Relaxed structures: amorphous SiO2/HfO2 with an oxide layer of 75% Ga and 25% Po

Each slab has the added oxide between SiO2 below and HfO2 above. Learned potentials melted, quenched and relaxed it. DFT then relaxed only its middle, for up to 12 steps.

A slab (Ga6Hf24O109Po2Si24), relaxed in r2SCAN:
165
Lattice="10.5 0 0 0 10.5 0 0 0 29" pbc="T T F"
O 7.792 6.409 5.399
O 9.318 0.576 5.512
O 5.131 6.697 5.507
O 0.735 9.336 5.536
O 4.4 3.028 5.589
O 6.5 4.325 5.552
O 9.634 3.344 5.683
O 7.236 1.981 5.837
O 1.735 3.892 5.774
O 2.828 7.731 5.796
O 10.344 5.91 5.89
Si 6.416 5.857 5.973
Si 8.843 1.992 6.172
Si 5.953 2.95 6.154
O 9.013 8.357 6.152
Si 9.833 9.723 6.248
Si 0.259 4.372 6.293
Si 9.035 6.769 6.354
Si 2.049 9.017 6.394
Si 3.193 3.701 6.502
O 2.794 10.474 6.501
Si 3.943 6.858 6.609
O 3.531 5.275 6.983
O 3.059 2.506 7.624
O 6.294 5.914 7.603
O 9.304 1.963 7.741
O 5.747 2.725 7.742
O 4.352 7.884 7.845
O 9.842 10.011 7.849
Si 2.815 0.906 7.854
O 0.318 4.396 7.92
O 8.743 6.346 7.927
O 1.593 8.544 7.876
O 1.346 0.961 8.545
Si 10.226 0.905 8.575
O 3.918 0.04 8.739
Si 7.461 5.685 8.705
O 7.516 4.09 9.022
Si 4.357 8.976 9.063
Si 6.316 3.026 9.213
O 1.783 6.251 9.165
Si 1.775 7.862 9.342
Si 0.683 5.051 9.382
O 5.855 8.908 9.708
O 6.959 1.646 9.848
O 5.117 3.771 10.031
O 6.877 6.409 10.005
O 3.146 8.427 10.014
O 9.66 1.127 10.09
O 9.935 5.85 10.146
O 1.263 3.873 10.302
O 0.533 8.257 10.315
O 8.459 8.244 10.487
Si 6.859 7.93 10.564
Si 9.785 7.333 10.828
Si 8.23 1.441 10.859
Si 4.883 4.561 11.45
O 4.431 6.131 11.538
O 8.24 2.788 11.748
Ga 1.882 3.393 11.912
O 8.295 0.246 12.012
O 6.297 7.913 12.069
O 3.708 3.739 12.219
O 6.296 4.49 12.217
O 9.862 7.159 12.416
Si 5.005 7.138 12.707
O 2.25 1.738 12.759
O 5.851 1.964 12.764
Si 6.984 3.134 12.768
Po 10.141 0.131 12.915
Ga 4.058 1.944 13.24
O 3.932 8.283 13.2
O 0.815 4.074 13.258
Si 9.744 7.471 14.005
O 5.409 6.383 14.055
O 9.715 9.139 14.13
O 7.662 3.448 14.177
O 4.223 0.2 14.352
O 9.953 1.459 14.383
O 8.346 6.954 14.605
Si 4.171 9.082 14.605
O 0.541 6.947 14.775
Po 1.269 3.15 14.941
O 4.221 2.624 15.002
O 7.326 0.639 15.302
O 5.601 8.779 15.348
O 2.596 4.792 15.433
Hf 8.313 2.292 15.578
Hf 6.65 7.01 15.557
O 2.989 8.731 15.69
Hf 5.472 1.037 15.866
O 10.047 3.684 15.874
Ga 4.369 4.27 15.879
Hf 1.982 6.752 16.149
O 5.897 5.256 16.285
O 6.364 2.709 16.403
O 3.636 6.405 17.286
O 7.475 7.725 17.368
O 0.97 5.606 17.53
O 4.454 0.715 17.608
O 1.344 8.118 17.558
O 8.437 2.713 17.67
O 4.319 3.666 17.724
O 8.233 5.247 17.696
O 1.274 3.006 17.844
Hf 6.583 4.096 17.897
Hf 3.001 9.273 17.865
Hf 9.98 4.203 18.02
O 4.811 8.516 18.076
Ga 6.536 9.071 18.21
O 7.038 0.252 18.267
Ga 2.673 4.138 18.46
O 2.312 0.196 18.928
O 9.924 0.446 18.901
Ga 4.549 1.921 19.073
Hf 4.446 6.731 19.149
Hf 8.275 1.4 19.233
O 6.15 5.607 19.193
Hf 8.155 6.764 19.192
Hf 0.977 6.918 19.227
Hf 1.011 1.54 19.294
O 6.266 2.685 19.495
O 9.907 5.564 19.51
O 2.74 5.558 19.581
O 9.766 8.034 19.646
O 2.962 2.707 19.724
O 9.857 2.922 19.722
O 2.822 8.12 19.651
O 6.586 8.106 19.788
O 1.103 1.656 21.346
O 4.6 1.657 21.346
O 8.101 1.658 21.347
O 1.103 6.907 21.338
O 4.604 6.909 21.338
O 8.105 6.908 21.339
O 1.103 4.183 21.536
O 4.6 4.183 21.533
O 8.102 4.184 21.535
O 1.103 9.435 21.535
O 4.608 9.436 21.535
O 8.106 9.437 21.532
Hf 2.851 3.066 21.828
Hf 6.351 3.068 21.825
Hf 9.851 3.068 21.827
Hf 2.855 8.32 21.818
Hf 6.356 8.32 21.819
Hf 9.853 8.319 21.821
Hf 1.103 0.403 22.929
Hf 4.606 0.403 22.928
Hf 8.105 0.404 22.929
Hf 1.104 5.655 22.923
Hf 4.602 5.656 22.921
Hf 8.103 5.656 22.923
O 2.851 1.696 23.304
O 6.348 1.7 23.302
O 9.855 1.698 23.302
O 6.351 4.51 23.347
O 2.852 6.948 23.291
O 9.856 6.949 23.295
O 6.353 6.951 23.293
O 2.856 9.754 23.348
O 2.853 4.506 23.353
O 9.852 4.508 23.35
O 6.358 9.757 23.351
O 9.851 9.755 23.353

A slab (Ga6Hf24O109Po2Si24), relaxed in r2SCAN:
165
Lattice="10.5 0 0 0 10.5 0 0 0 29" pbc="T T F"
O 3.676 7.601 5.304
O 3.082 10.198 5.438
O 5.307 5.463 5.519
O 2.122 2.226 5.601
O 2.661 4.949 5.595
O 0.123 4.007 5.796
O 5.762 9.239 5.811
Si 3.829 6.07 5.901
O 0.396 0.261 6.029
O 7.292 7.121 6.045
Si 4.127 9.036 5.983
O 7.866 4.524 6.053
O 8.358 9.813 6.108
Si 1.979 0.696 6.177
O 8.884 2.026 6.154
Si 1.704 3.715 6.157
Si 6.698 5.622 6.4
Si 9.169 3.607 6.478
Si 7.172 8.71 6.477
Si 9.377 0.523 6.606
O 3.804 6.419 7.484
O 4.008 9.13 7.6
O 2.336 0.606 7.771
O 1.901 3.538 7.76
O 6.119 5.39 7.952
O 9.402 3.874 8.063
O 7.287 8.563 8.111
O 9.405 0.626 8.233
O 8.967 6.445 8.347
Si 3.455 10.267 8.595
Si 4.685 5.792 8.675
Si 9.754 5.168 8.968
O 0.86 5.498 9.021
Si 8.414 7.812 9.021
O 4.608 0.813 9.118
Si 1.964 4.309 9.155
O 3.539 4.713 9.327
O 9.721 8.82 9.321
Si 9.667 10.427 9.638
O 2.744 9.403 9.716
O 5.088 6.51 10.066
O 0.532 0.615 10.246
O 1.159 3.369 10.233
O 7.798 7.539 10.444
O 9.262 4.948 10.47
O 8.446 0.158 10.676
Si 4.367 1.169 10.731
O 2.909 1.796 10.733
Si 1.308 1.927 10.934
O 5.592 1.984 11.331
O 3.262 7.431 11.551
Po 2.146 9.041 11.599
Si 4.753 6.687 11.667
O 7.472 3.792 11.862
O 3.896 10.367 11.854
Si 8.808 4.721 12.005
Si 7.716 7.487 12.044
O 6.213 9.946 12.11
Si 7.775 10.365 12.124
O 6.155 7.201 12.263
O 0.873 1.755 12.458
Si 6.659 2.551 12.495
O 8.513 6.222 12.62
O 8.38 8.902 12.631
O 4.368 5.45 12.657
O 7.722 1.32 12.847
O 9.874 4.099 12.985
Si 4.966 9.915 13.144
O 2.192 4.214 13.351
O 4.565 8.431 13.548
O 5.773 3.03 13.704
O 1.985 9.068 13.749
Si 3.416 5.093 13.914
Po 0.785 2.968 14.169
O 4.816 0.391 14.361
O 2.77 6.396 14.724
O 2.404 1.867 14.796
Ga 3.31 8.127 14.808
Ga 0.433 9.116 14.795
O 0.11 7.41 15.135
O 9.651 10.402 15.088
O 4.075 4.497 15.319
Ga 5.674 3.318 15.464
Hf 3.42 0.67 15.892
O 1.379 10.167 16.133
O 7.325 3.572 16.181
O 0.784 4.658 16.206
Hf 9.633 6.236 16.29
O 7.882 7.07 16.275
O 3.8 9.008 16.289
Si 10.419 0.366 16.465
O 4.717 2.174 16.509
Ga 2.557 5.207 16.472
O 0.064 1.965 16.612
O 2.658 6.54 17.734
Ga 7.027 7.763 17.692
O 3.015 1.123 17.844
O 5.46 6.768 17.809
O 9.818 10.16 17.819
O 9.301 4.696 17.928
O 9.974 7.212 17.968
Hf 7.522 3.394 18.126
O 2.485 3.934 18.076
O 5.957 9.273 18.11
Hf 0.408 3.229 18.166
O 5.673 4.274 18.192
Hf 4.062 8.19 18.249
Hf 4.269 2.758 18.497
O 2.23 9.091 18.472
O 6.317 1.825 18.655
O 9.063 2.278 18.837
Ga 0.664 8.303 18.829
O 7.606 6.935 19.327
O 0.886 1.633 19.424
Hf 5.882 0.162 19.621
Hf 2.436 0.316 19.601
Hf 9.509 0.525 19.631
Hf 2.429 5.584 19.621
Hf 5.773 5.721 19.581
Hf 9.385 5.882 19.642
O 4.032 6.848 19.896
O 4.14 1.498 20.021
O 0.556 4.368 19.962
O 7.633 4.48 20.032
O 0.78 6.852 19.999
O 4.187 9.492 20.012
O 4.089 4.299 20.112
O 7.749 10.025 20.076
O 0.508 9.655 20.153
O 2.393 0.293 21.748
O 5.893 0.296 21.742
O 9.384 0.295 21.744
O 2.395 5.545 21.752
O 5.897 5.548 21.754
O 9.386 5.546 21.756
O 2.397 3.016 21.941
O 5.894 3.019 21.946
O 9.392 3.019 21.944
O 2.396 8.266 21.944
O 5.899 8.265 21.947
O 9.395 8.265 21.944
Hf 0.645 4.133 22.233
Hf 4.146 4.132 22.235
Hf 7.643 4.136 22.238
Hf 0.644 9.381 22.229
Hf 4.148 9.38 22.228
Hf 7.645 9.382 22.228
Hf 2.395 1.543 23.331
Hf 5.893 1.542 23.331
Hf 9.391 1.545 23.33
Hf 2.396 6.795 23.336
Hf 5.897 6.795 23.34
Hf 9.394 6.796 23.34
O 0.637 0.248 23.701
O 4.147 0.246 23.701
O 7.64 0.249 23.702
O 0.646 5.499 23.707
O 4.146 5.498 23.71
O 7.642 5.499 23.718
O 0.646 2.689 23.753
O 4.142 2.688 23.76
O 7.643 2.691 23.76
O 0.646 7.941 23.758
O 4.146 7.94 23.758
O 7.648 7.944 23.762

A slab (Ga6Hf24O109Po2Si24), relaxed in r2SCAN:
165
Lattice="10.5 0 0 0 10.5 0 0 0 29" pbc="T T F"
O 2.317 4.683 5.298
O 4.77 3.497 5.492
O 10.159 4.002 5.461
O 4.715 6.122 5.569
O 7.372 3.883 5.851
Si 3.841 4.795 5.891
O 1.594 2.268 6.072
Si 1.159 3.825 6.087
O 6.919 7.622 6.103
O 6.469 1.469 6.324
O 2.811 0.039 6.445
Si 6.066 3.047 6.375
Si 8.874 3.632 6.412
O 8.157 9.908 6.445
Si 5.41 7.195 6.579
O 4.389 8.449 6.647
O 8.982 2.022 6.706
O 9.612 7.793 6.859
Si 7.846 0.887 7.002
Si 8.081 8.376 6.987
Si 2.26 1.358 7.221
Si 3.17 9.232 7.338
O 3.602 4.779 7.49
O 1.856 8.238 7.505
O 1.033 4.197 7.674
O 8.996 4.578 7.735
O 5.712 3.369 7.947
O 3.384 2.216 8.033
Si 0.318 7.854 7.98
O 5.585 6.609 8.094
O 1.217 0.791 8.324
Si 4.162 3.597 8.432
O 7.567 8.204 8.546
O 7.768 0.681 8.587
Si 10.361 4.846 8.588
O 3.718 9.927 8.714
O 0.245 6.421 8.754
O 10.392 9.069 8.956
Si 6.713 6.995 9.256
Si 0.517 10.448 9.492
O 7.765 5.855 9.787
O 4.086 4.07 9.923
Si 8.236 0.98 10.088
O 10.018 4.381 10.081
O 9.868 0.825 10.223
Si 3.273 10.03 10.327
O 1.663 10 10.526
O 7.69 2.378 10.582
O 5.916 7.44 10.582
Si 8.971 5.414 10.821
O 3.633 0.966 11.054
O 7.682 10.292 11.104
O 3.828 8.785 11.175
Si 4.274 4.538 11.447
O 9.77 6.681 11.418
O 3.849 6.101 11.586
Si 4.705 7.502 11.661
Ga 7.219 3.362 11.994
O 5.742 4.346 12.004
O 3.341 3.443 12.213
O 8.44 4.694 12.175
Si 3.459 1.841 12.418
O 7.754 8.136 12.771
Po 8.52 9.945 12.887
Ga 9.151 6.866 13.078
O 5.106 7.719 13.206
O 4.794 1.457 13.267
O 2.154 1.598 13.386
O 10.277 8.457 13.505
O 7.316 2.296 13.554
O 6.685 10.295 13.903
Si 6.124 1.349 14.132
O 1.472 4.073 14.424
Ga 6.266 8.391 14.384
O 1.334 6.733 14.534
O 8.884 5.905 14.64
Si 1.995 2.551 14.719
Si 0.911 8.293 14.651
O 2.208 9.252 14.694
O 6.085 4.662 15.329
O 7.831 8.3 15.325
O 3.465 2.631 15.412
Si 1.688 5.381 15.379
Po 7.948 4.026 15.568
O 5.951 1.63 15.709
O 0.928 1.871 15.751
Ga 4.392 4.112 15.889
O 3.218 5.485 15.892
O 5.178 8.678 15.937
O 0.115 8.552 16.093
Hf 9.018 7.105 16.287
Hf 3.332 9.304 16.293
O 0.547 5.337 16.548
O 8.277 5.267 17.157
O 7.568 2.912 17.419
O 2.546 7.951 17.499
O 2.111 0.024 17.634
O 4.605 10.471 17.593
Hf 5.976 1.66 17.709
Hf 0.976 1.879 17.725
O 5.006 3.769 17.72
O 7.172 0.01 17.807
O 2.228 3.465 17.802
O 7.693 7.638 17.783
O 5.048 6.935 17.99
Hf 5.975 8.774 17.994
O 10.282 7.122 18.123
O 10.084 0.366 18.221
Hf 0.624 8.994 18.195
O 10.164 3.243 18.406
Ga 0.522 5.124 18.378
Ga 5.711 5.338 18.48
Hf 8.399 3.727 19.171
Hf 3.371 0.114 19.34
O 4.575 1.809 19.335
Hf 3.397 3.528 19.333
Hf 3.363 7.122 19.287
Hf 8.433 0.004 19.362
Hf 8.702 7.125 19.438
O 4.486 8.864 19.518
O 1.877 5.497 19.61
O 1.972 1.748 19.737
O 7.438 1.874 19.726
O 7.108 5.346 19.67
O 9.624 5.308 19.678
O 9.693 8.902 19.697
O 4.338 5.303 19.751
O 1.918 8.878 19.787
O 7.136 8.88 19.831
O 3.05 0.109 21.432
O 8.301 0.102 21.44
O 3.048 3.611 21.437
O 8.299 3.608 21.44
O 3.043 7.118 21.434
O 8.295 7.107 21.439
O 0.524 0.11 21.627
O 5.775 0.108 21.633
O 0.522 3.611 21.628
O 5.775 3.609 21.634
O 0.519 7.111 21.628
O 5.77 7.109 21.631
Hf 1.64 1.86 21.918
Hf 6.89 1.858 21.926
Hf 1.637 5.362 21.919
Hf 6.887 5.361 21.924
Hf 1.639 8.861 21.916
Hf 6.888 8.859 21.924
Hf 4.303 0.107 23.018
Hf 9.558 0.106 23.02
Hf 4.303 3.608 23.021
Hf 9.555 3.608 23.021
Hf 4.3 7.11 23.019
Hf 9.553 7.109 23.02
O 0.204 1.857 23.441
O 3.011 1.861 23.389
O 5.452 1.858 23.447
O 8.264 1.86 23.395
O 0.202 5.359 23.444
O 3.008 5.364 23.39
O 5.448 5.359 23.447
O 8.261 5.361 23.394
O 0.203 8.859 23.443
O 3.01 8.865 23.39
O 5.451 8.857 23.446
O 8.261 8.858 23.397

A slab (Ga6Hf24O109Po2Si24), relaxed in r2SCAN:
165
Lattice="10.5 0 0 0 10.5 0 0 0 29" pbc="T T F"
O 1.498 8.148 5.239
O 9.318 9.075 5.341
O 4.139 8.991 5.369
O 6.758 9.815 5.609
O 3.448 6.298 5.659
Si 2.994 7.885 5.843
Si 0.307 8.926 6.031
O 0.81 10.486 6.134
Si 5.265 9.789 6.295
Si 8.231 9.89 6.268
O 5.073 0.924 6.47
O 8.931 0.849 6.659
O 4.364 3.748 6.7
O 0.397 2.699 6.912
Si 3.603 5.219 6.92
Si 0.012 1.104 7.022
Si 4.455 2.186 7.307
O 2.082 4.79 7.351
O 10.45 8.149 7.449
O 2.952 1.601 7.505
O 2.825 8.132 7.45
O 5.263 8.869 7.673
O 8.076 9.159 7.7
Si 1.056 3.74 8.02
O 4.382 6.175 8.028
O 8.307 6.559 8.12
Si 4.171 7.804 8.309
Si 9.045 8.014 8.278
O 0.596 0.721 8.52
O 5.297 2.321 8.706
Si 2.056 1.378 8.838
O 6.665 4.502 8.821
O 10.365 4.466 8.827
O 1.812 2.936 9.242
Si 7.588 5.754 9.377
Si 6.061 3.264 9.72
O 9.431 8.235 9.813
O 3.996 8.337 9.825
O 2.783 0.563 9.973
O 6.666 6.767 10.268
Si 9.991 4.229 10.397
O 7.019 2.159 10.5
O 8.612 5.08 10.48
O 9.828 2.617 10.578
O 5.831 10.172 10.667
O 4.981 3.842 10.758
Si 4.565 9.172 11.103
Si 6.972 0.7 11.248
O 8.685 0.278 11.27
Ga 9.137 8.713 11.484
Si 2.548 0.762 11.567
O 0.512 4.73 11.558
Si 9.864 1.48 11.722
O 0.905 0.842 11.848
Si 6.516 7.234 11.848
O 3.335 2.097 12.002
O 3.4 9.929 12.016
Si 4.178 3.495 12.12
O 5.064 7.985 12.091
O 7.534 8.42 12.171
O 3.086 4.688 12.276
O 10.297 8.116 12.686
O 6.514 0.912 12.782
Si 1.559 4.797 12.803
O 6.609 5.998 12.826
O 9.277 2.116 13.067
O 5.309 3.497 13.29
O 1.398 6.231 13.565
O 1.357 3.524 13.819
Po 7.373 2.287 14.014
Si 0.312 7.421 14.025
Ga 5.912 5.054 14.161
O 3.429 1.932 14.776
O 4.299 5.572 14.829
O 1.133 8.586 14.829
Po 3.677 7.849 14.857
O 8.064 0.744 15.024
Si 1.969 2.548 14.99
O 9.771 6.627 15.009
O 7.398 4.629 15.193
O 0.955 1.349 15.392
O 3.265 9.873 15.585
Ga 1.35 10.127 15.822
Ga 4.468 0.874 15.939
O 5.834 2.295 15.956
O 5.341 7.741 15.958
O 2.511 6.846 16.239
O 2.132 3.647 16.275
Ga 3.32 5.133 16.283
Hf 8.865 5.42 16.259
Si 7.626 0.092 16.433
O 6.024 10.171 16.505
O 8.817 9.486 16.557
O 8.009 6.658 17.481
O 7.721 1.24 17.64
O 10.169 4.601 17.646
O 3.936 1.611 17.703
O 0.926 9.755 17.658
O 4.183 4.308 17.777
Hf 5.926 2.816 17.888
Hf 5.587 8.302 17.891
O 7.654 3.928 17.975
O 0.46 7.149 17.986
O 3.908 9.426 18.04
O 0.498 2.088 18.144
O 3.993 6.986 18.136
Hf 9.274 8.295 18.108
Hf 2.346 2.839 18.257
Hf 2.273 8.07 18.352
Ga 9.353 2.975 18.55
O 7.398 9.017 18.511
O 5.833 1.48 19.407
Hf 7.555 5.52 19.442
Hf 0.36 5.677 19.448
O 5.98 6.716 19.374
Hf 7.501 0.24 19.525
Hf 4.059 0.286 19.482
Hf 0.535 0.422 19.45
Hf 4.153 5.577 19.5
O 2.351 1.432 19.725
O 9.181 1.474 19.722
O 2.244 4.172 19.729
O 9.163 6.754 19.747
O 2.201 6.635 19.769
O 9.499 9.479 19.789
O 5.762 4.197 19.867
O 2.185 9.407 19.942
O 9.333 4.2 19.998
O 5.624 9.514 19.995
O 0.518 0.096 21.588
O 4.003 0.088 21.582
O 7.522 0.09 21.587
O 0.519 5.345 21.583
O 4.019 5.341 21.586
O 7.501 5.344 21.588
O 0.513 2.822 21.785
O 4.012 2.812 21.769
O 7.507 2.818 21.775
O 0.518 8.068 21.775
O 4.016 8.064 21.777
O 7.519 8.068 21.785
Hf 2.266 3.935 22.066
Hf 5.758 3.938 22.07
Hf 9.26 3.933 22.068
Hf 2.266 9.186 22.068
Hf 5.765 9.179 22.067
Hf 9.269 9.187 22.074
Hf 0.514 1.349 23.172
Hf 4.01 1.348 23.164
Hf 7.51 1.351 23.166
Hf 0.518 6.601 23.166
Hf 4.015 6.598 23.17
Hf 7.514 6.597 23.172
O 2.262 0.057 23.544
O 5.76 0.057 23.53
O 9.268 0.059 23.545
O 2.267 5.308 23.538
O 5.76 5.306 23.548
O 9.263 5.308 23.534
O 2.267 2.5 23.595
O 5.757 2.498 23.595
O 9.256 2.498 23.594
O 2.265 7.75 23.596
O 5.764 7.748 23.597
O 9.27 7.748 23.597

A slab (Ga6Hf24O109Po2Si24), relaxed in r2SCAN:
165
Lattice="10.5 0 0 0 10.5 0 0 0 29" pbc="T T F"
O 9.98 6.447 5.201
O 8.835 9.25 5.222
O 1.002 4.284 5.547
O 8.344 1.584 5.628
Si 9.176 7.733 5.84
O 8.813 4.104 5.943
O 4.013 0.08 6.003
O 3.7 4.014 5.965
Si 10.143 5.045 6.042
O 7.734 7.048 6.032
O 5.351 8.254 5.995
O 2.123 1.965 6.068
Si 8.335 0.041 6.151
O 6.27 3.27 6.213
Si 2.203 3.553 6.373
O 1.362 9.98 6.427
Si 7.845 2.907 6.464
O 6.756 10.362 6.49
O 5.545 5.747 6.583
Si 5.262 9.753 6.619
Si 2.582 0.539 6.655
Si 6.294 7.138 6.713
Si 5.084 4.227 6.781
O 10.095 8.07 7.136
O 9.394 0.018 7.406
Si 0.196 9.522 7.492
O 10.331 5.324 7.644
O 1.98 3.914 7.961
O 7.871 2.614 8.079
O 4.989 9.603 8.206
O 2.798 0.661 8.254
O 6.611 7.559 8.26
O 4.756 4.007 8.351
Si 0.583 4.335 8.691
O 10.26 2.956 8.863
O 0.914 9.46 8.94
Si 5.396 8.301 9.174
Si 8.753 2.948 9.399
O 4.18 7.277 9.668
Si 3.012 1 9.861
Si 4.58 3.707 9.884
O 4.059 2.224 10.024
O 0.931 5.186 9.959
O 8.66 4.396 10.15
Po 9.863 8.909 10.304
O 3.511 4.801 10.355
O 8.61 1.817 10.498
O 5.976 8.815 10.582
O 3.798 10.262 10.567
O 5.928 4.061 10.722
O 1.726 1.439 10.786
O 6.309 0.773 10.881
Si 3.744 6.293 10.926
Si 5.244 10.113 11.309
Si 7.769 0.929 11.536
Si 1.233 5.225 11.546
O 8.668 10.047 11.611
Si 8.847 4.948 11.677
O 2.321 6.443 11.718
O 0.596 8.627 11.701
O 7.535 5.89 11.89
Si 6.117 5.06 12.012
O 10.214 5.766 11.972
O 4.947 6.17 12.024
O 1.598 3.768 12.136
Si 1.723 2.102 12.343
O 8.804 3.786 12.773
O 5.147 10.013 12.883
O 7.556 1.586 12.999
O 3.056 1.597 13.078
O 0.419 1.709 13.216
O 6.255 4.03 13.258
Si 7.571 3.102 13.574
Po 9.76 8.215 13.732
Ga 4.082 0.433 14.063
O 0.458 6.82 14.416
O 0.56 9.624 14.356
Ga 0.283 0.997 14.87
O 3.475 9.24 14.901
O 7.84 3.122 15.132
O 8.728 8.728 15.367
O 4.799 1.312 15.462
Ga 1.838 9.354 15.747
O 5.812 7.19 15.93
O 9.371 1.086 15.954
O 1.673 0.672 16.121
Ga 0.44 6.498 16.218
Ga 7.273 8.328 16.26
Ga 4.529 8.586 16.262
O 6.045 9.671 16.547
Si 7.415 3.41 16.646
O 6.346 4.588 16.7
O 1.638 5.285 16.834
O 9.223 6.258 16.755
O 1.511 7.991 16.873
Hf 5.227 0.895 17.28
O 6.873 2.083 17.483
O 3.582 10.031 17.614
O 8.671 3.543 17.697
Hf 5.765 6.148 17.777
O 4.09 7.562 17.843
Hf 9.278 1.273 17.857
O 3.756 2.133 18.101
O 0.574 2.367 18.056
O 7.338 7.716 18.054
Hf 2.036 0.917 18.245
Hf 2.408 6.265 18.305
O 0.203 10.293 18.378
O 4.224 5.104 18.512
Hf 8.943 6.391 18.674
O 8.118 10.403 18.652
O 0.412 6.882 18.785
O 7.07 5.408 19.139
O 5.53 10.264 19.374
Hf 3.978 8.986 19.514
Hf 3.815 3.466 19.589
Hf 7.583 3.548 19.618
Hf 0.442 3.591 19.633
O 2.059 4.753 19.637
Hf 0.605 8.745 19.602
Hf 7.175 9.079 19.652
O 2.252 10.084 19.797
O 9.378 4.833 19.883
O 9.173 2.258 20.035
O 2.376 7.61 20.041
O 2.139 2.268 20.102
O 5.72 2.796 20.056
O 5.597 7.705 20.09
O 9.095 8.003 20.056
O 0.439 3.585 21.725
O 3.938 3.583 21.729
O 7.442 3.588 21.731
O 0.444 8.834 21.738
O 3.953 8.837 21.736
O 7.448 8.839 21.741
O 0.444 1.06 21.92
O 3.944 1.061 21.926
O 7.444 1.064 21.932
O 0.444 6.313 21.924
O 3.944 6.314 21.923
O 7.444 6.315 21.931
Hf 2.193 2.179 22.21
Hf 5.693 2.179 22.217
Hf 9.195 2.179 22.213
Hf 2.195 7.43 22.218
Hf 5.695 7.431 22.223
Hf 9.195 7.433 22.224
Hf 0.442 4.843 23.308
Hf 3.94 4.844 23.31
Hf 7.442 4.844 23.315
Hf 0.446 10.097 23.316
Hf 3.945 10.095 23.318
Hf 7.445 10.097 23.322
O 2.192 0.747 23.741
O 5.692 0.747 23.746
O 9.199 0.748 23.743
O 2.191 3.554 23.679
O 5.691 3.554 23.684
O 9.193 3.555 23.682
O 2.193 5.993 23.739
O 5.689 5.993 23.746
O 9.195 5.994 23.743
O 2.197 8.805 23.687
O 5.696 8.807 23.692
O 9.196 8.806 23.695
